Relaxed crystal structures

Sr(NH3)2Cl2 (C2/m), relaxed in r2SCAN+rVV10:
{"group": "C2/m", "cell": {"a": 12.947, "b": 4.345, "c": 5.981, "beta": 94.21}, "sites": [["Sr", "2a", 0, 0, 0], ["N", "4i", 0.1386, 0, 0.3474], ["H", "4i", 0.2117, 0, 0.2945], ["H", "8j", 0.1338, 0.1856, 0.4502], ["Cl", "4i", 0.3921, 0, 0.201]]}

Sc3C2Cl (C2/m), relaxed in r2SCAN+rVV10:
{"group": "C2/m", "cell": {"a": 5.961, "b": 10.26, "c": 6.01, "beta": 109.27}, "sites": [["Cl", "4g", 0, 0.1676, 0], ["C", "2b", 0, 0.5, 0], ["C", "2c", 0, 0, 0.5], ["C", "4h", 0, 0.6664, 0.5], ["Sc", "4i", 0.2933, 0, 0.2719], ["Sc", "8j", 0.2507, 0.3476, 0.2906]]}

Sc3C2Cl (P63/mmc), relaxed in r2SCAN+rVV10:
{"group": "P6_3/mmc", "cell": {"a": 3.386, "c": 17.949}, "sites": [["Sc", "2a", 0, 0, 0], ["Sc", "4f", "1/3", "2/3", 0.137], ["C", "4f", "1/3", "2/3", 0.5805], ["Cl", "2b", 0, 0, 0.25]]}

Sc2AlC2Cl (R3m), relaxed in r2SCAN+rVV10:
{"group": "R3m", "cell": {"a": 3.334, "c": 26.767}, "sites": [["Sc", "3a", 0, 0, 0], ["Sc", "3a", 0, 0, 0.2408], ["Al", "3a", 0, 0, 0.747], ["C", "3a", 0, 0, 0.3907], ["C", "3a", 0, 0, 0.6151], ["Cl", "3a", 0, 0, 0.8375]]}

Sc2BCl (R-3m), relaxed in r2SCAN+rVV10:
{"group": "R-3m", "cell": {"a": 3.56, "c": 18.951}, "sites": [["B", "3a", 0, 0, 0], ["Cl", "3b", 0, 0, 0.5], ["Sc", "6c", 0, 0, 0.2697]]}

Sc2CICl (P3m1), relaxed in r2SCAN+rVV10:
{"group": "P3m1", "cell": {"a": 3.547, "c": 9.44}, "sites": [["C", "1a", 0, 0, 0], ["Sc", "1b", "1/3", "2/3", 0.1277], ["Sc", "1c", "2/3", "1/3", 0.873], ["Cl", "1c", "2/3", "1/3", 0.3003], ["I", "1b", "1/3", "2/3", 0.6548]]}

Sc2CBrCl (P3m1), relaxed in r2SCAN+rVV10:
{"group": "P3m1", "cell": {"a": 3.467, "c": 9.112}, "sites": [["C", "1a", 0, 0, 0], ["Sc", "1b", "1/3", "2/3", 0.134], ["Sc", "1c", "2/3", "1/3", 0.8665], ["Cl", "1c", "2/3", "1/3", 0.3151], ["Br", "1b", "1/3", "2/3", 0.6651]]}
